Relaxed structures: Pmmn TaNi3(001) on Fm-3m Au(110)

3 cells of TaNi3(001) on 5 of Au(110), with [100] along [001]; the film is strained by −2.1% and −3.9% in the plane and +2.7% along its normal. The learned potential PET-MAD placed the film on the substrate, for up to three pairs of terminations. DFT then relaxed up to 6 Å on each side of the interface, with the rest of the substrate held and the rest of the film rigid, and the same atoms of each slab alone.

The interface (40 Au, 54 Ni and 18 Ta atoms), relaxed in r2SCAN+rVV10:
112
Lattice="0 4.1116 0 -14.5368 0 0 0 0 38.4" pbc="T T F"
Au -13.077 2.052 7.202
Au -10.17 2.052 7.202
Au -7.262 2.052 7.202
Au -4.355 2.052 7.202
Au -1.448 2.052 7.202
Au -14.532 4.108 8.461
Au -11.625 4.108 8.461
Au -8.718 4.108 8.461
Au -5.81 4.108 8.461
Au -2.903 4.108 8.461
Au -13.079 2.054 10.045
Au -10.172 2.054 10.045
Au -7.264 2.054 10.045
Au -4.357 2.054 10.045
Au -1.45 2.054 10.045
Au -14.535 0.001 11.459
Au -11.628 0.001 11.459
Au -8.721 0.001 11.459
Au -5.813 0.001 11.459
Au -2.906 0.001 11.459
Au -13.092 2.057 12.936
Au -10.172 2.057 12.937
Au -7.28 2.057 12.937
Au -4.363 2.057 12.931
Au -1.446 2.057 12.939
Au -11.632 0.001 14.329
Au -5.822 0.001 14.34
Au -2.911 0.001 14.339
Au -8.728 0.001 14.373
Au -0.004 0.001 14.374
Au -13.085 2.056 15.863
Au -10.187 2.056 15.87
Au -7.265 2.056 15.877
Au -4.368 2.056 15.854
Au -1.477 2.056 15.882
Au -11.639 0 17.206
Au -8.709 0 17.226
Au -5.812 0 17.211
Au -2.939 0 17.217
Au -0.027 0 17.22
Ni -12.936 2.055 18.697
Ni -10.528 2.055 18.704
Ni -8.099 2.056 18.811
Ni -5.681 2.056 18.812
Ni -3.249 2.056 18.799
Ni -0.837 2.055 18.786
Ni -4.454 0 19.486
Ni -9.354 0 19.631
Ni -14.124 4.111 19.653
Ta -6.916 0 19.785
Ta -2.006 0 19.806
Ta -11.742 4.111 19.859
Ta -4.467 2.055 21.029
Ta -14.155 2.055 21.056
Ta -9.316 2.055 21.055
Ni -11.735 2.055 21.332
Ni -6.889 2.055 21.273
Ni -2.045 2.055 21.285
Ni -12.953 4.111 22.048
Ni -10.516 4.111 22.042
Ni -8.092 4.111 22.034
Ni -5.678 4.111 22.01
Ni -3.258 4.111 22.012
Ni -0.839 4.111 22.042
Ni -8.107 2.055 23.437
Ni -5.669 2.055 23.427
Ni -3.266 2.055 23.431
Ni -0.826 2.055 23.442
Ni -12.957 2.055 23.453
Ni -10.513 2.055 23.451
Ni -14.158 4.111 24.193
Ni -9.313 4.111 24.193
Ni -4.467 4.111 24.193
Ta -11.735 0 24.382
Ta -6.89 0 24.382
Ta -2.044 0 24.382
Ta -14.159 2.055 25.718
Ta -9.313 2.055 25.718
Ta -4.467 2.055 25.718
Ni -11.737 2.056 25.906
Ni -6.891 2.056 25.906
Ni -2.045 2.056 25.906
Ni -12.934 0 26.636
Ni -10.54 0 26.636
Ni -8.088 0 26.636
Ni -5.694 0 26.636
Ni -3.243 0 26.636
Ni -0.849 0 26.636
Ni -12.955 2.056 28.058
Ni -10.516 2.057 28.059
Ni -8.11 2.056 28.058
Ni -5.671 2.057 28.059
Ni -3.264 2.056 28.058
Ni -0.825 2.057 28.059
Ni -14.158 0 28.738
Ni -9.312 0 28.738
Ni -4.467 0 28.738
Ta -11.733 0.001 29.023
Ta -6.888 0.001 29.023
Ta -2.042 0.001 29.023
Ta -14.155 2.055 30.293
Ta -9.309 2.055 30.293
Ta -4.464 2.055 30.293
Ni -11.736 2.056 30.545
Ni -6.89 2.056 30.545
Ni -2.044 2.056 30.545
Ni -12.935 4.11 31.202
Ni -10.536 4.111 31.202
Ni -8.09 4.11 31.202
Ni -5.69 4.111 31.202
Ni -3.244 4.11 31.202
Ni -0.845 4.111 31.202

The strained slab of Pmmn TaNi3(001) alone (54 Ni and 18 Ta atoms), relaxed in r2SCAN+rVV10:
72
Lattice="0 4.1116 0 -14.5368 0 0 0 0 25.6" pbc="T T F"
Ni -12.947 2.054 6.609
Ni -10.526 2.054 6.609
Ni -8.101 2.054 6.609
Ni -5.681 2.054 6.609
Ni -3.255 2.054 6.61
Ni -0.835 2.054 6.609
Ni -14.159 4.109 7.198
Ni -9.314 4.109 7.198
Ni -4.468 4.109 7.198
Ta -11.737 4.109 7.559
Ta -6.891 4.109 7.559
Ta -2.046 4.109 7.559
Ta -14.159 2.053 8.774
Ta -9.314 2.053 8.774
Ta -4.468 2.053 8.774
Ni -11.737 2.054 9.103
Ni -6.891 2.054 9.103
Ni -2.045 2.054 9.103
Ni -12.946 4.109 9.781
Ni -10.527 4.109 9.781
Ni -8.1 4.109 9.781
Ni -5.681 4.109 9.78
Ni -3.255 4.109 9.781
Ni -0.836 4.109 9.781
Ni -12.96 2.053 11.204
Ni -10.513 2.053 11.203
Ni -8.115 2.053 11.203
Ni -5.668 2.053 11.203
Ni -3.269 2.053 11.204
Ni -0.822 2.053 11.203
Ni -14.16 4.109 11.945
Ni -9.314 4.109 11.945
Ni -4.469 4.109 11.945
Ta -11.737 4.109 12.134
Ta -6.891 4.109 12.134
Ta -2.045 4.109 12.134
Ta -14.16 2.053 13.47
Ta -9.315 2.053 13.47
Ta -4.469 2.053 13.47
Ni -11.738 2.054 13.659
Ni -6.893 2.054 13.659
Ni -2.047 2.054 13.659
Ni -12.935 4.11 14.388
Ni -10.541 4.109 14.388
Ni -8.09 4.11 14.388
Ni -5.696 4.109 14.388
Ni -3.244 4.11 14.388
Ni -0.85 4.109 14.388
Ni -12.957 2.054 15.81
Ni -10.518 2.055 15.811
Ni -8.111 2.054 15.81
Ni -5.672 2.055 15.811
Ni -3.266 2.054 15.81
Ni -0.826 2.055 15.811
Ni -14.159 4.11 16.491
Ni -9.314 4.11 16.491
Ni -4.468 4.11 16.491
Ta -11.735 4.111 16.775
Ta -6.889 4.111 16.775
Ta -2.044 4.111 16.775
Ta -14.156 2.054 18.046
Ta -9.311 2.054 18.046
Ta -4.465 2.054 18.046
Ni -11.737 2.054 18.298
Ni -6.891 2.054 18.298
Ni -2.046 2.054 18.298
Ni -12.937 4.108 18.955
Ni -10.537 4.109 18.954
Ni -8.091 4.108 18.955
Ni -5.692 4.109 18.954
Ni -3.246 4.108 18.955
Ni -0.846 4.109 18.954
